Relaxed crystal structures

VO(PO4) (Cc), relaxed in r2SCAN+U:
{"group": "Cc", "cell": {"a": 7.241, "b": 6.946, "c": 7.656, "beta": 121.85}, "sites": [["V", "4a", 0, 0.5192, 0.045], ["P", "4a", 0.0011, 0.1251, 0.2544], ["O", "4a", 0.1994, 0.9941, 0.343], ["O", "4a", 0.7999, 0.9957, 0.1509], ["O", "4a", -0.0052, 0.2562, 0.0881], ["O", "4a", 1.0055, 0.2454, 0.4242], ["O", "4a", 0.0001, 0.595, 0.2385]]}

MnVO3(PO4) (P1), relaxed in r2SCAN+U:
{"group": "P1", "cell": {"a": 5.024, "b": 5.193, "c": 4.567, "alpha": 98.63, "beta": 100.4, "gamma": 96.71}, "sites": [["Mn", "1a", 0.66, 0.34, 0], ["P", "1a", 0.2291, 0.1931, 0.4025], ["V", "1a", 0.8332, 0.7747, 0.5861], ["O", "1a", 0.1399, 0.9166, 0.4811], ["O", "1a", 0.3724, 0.3812, 0.6971], ["O", "1a", 0.977, 0.3134, 0.2858], ["O", "1a", 0.4115, 0.136, 0.1736], ["O", "1a", 0.609, 0.635, 0.2577], ["O", "1a", 0.7098, 0.0309, 0.7501], ["O", "1a", 0.8863, 0.5624, 0.8294]]}

VSiO3(PO4) (P1), relaxed in r2SCAN+U:
{"group": "P1", "cell": {"a": 5.049, "b": 5.08, "c": 4.507, "alpha": 99.09, "beta": 98.64, "gamma": 98.4}, "sites": [["V", "1a", 0.67, 0.345, 0.985], ["P", "1a", 0.2217, 0.1763, 0.3987], ["Si", "1a", 0.827, 0.7818, 0.5871], ["O", "1a", 0.1168, 0.9009, 0.4914], ["O", "1a", 0.371, 0.3675, 0.6989], ["O", "1a", 0.9808, 0.2976, 0.2733], ["O", "1a", 0.4095, 0.1179, 0.1734], ["O", "1a", 0.6293, 0.6179, 0.277], ["O", "1a", 0.7121, 0.0345, 0.7535], ["O", "1a", 0.8787, 0.5731, 0.8205]]}

CrVO3(PO4) (P1), relaxed in r2SCAN+U:
{"group": "P1", "cell": {"a": 5.066, "b": 5.239, "c": 4.607, "alpha": 98.43, "beta": 101.03, "gamma": 96.47}, "sites": [["Cr", "1a", 0.66, 0.34, 0], ["P", "1a", 0.232, 0.1815, 0.3946], ["V", "1a", 0.8418, 0.7754, 0.5908], ["O", "1a", 0.1463, 0.9129, 0.4838], ["O", "1a", 0.3882, 0.3705, 0.6816], ["O", "1a", 0.9817, 0.3005, 0.276], ["O", "1a", 0.4115, 0.1285, 0.1695], ["O", "1a", 0.6193, 0.6234, 0.2637], ["O", "1a", 0.719, 0.026, 0.7559], ["O", "1a", 0.8965, 0.5649, 0.8278]]}
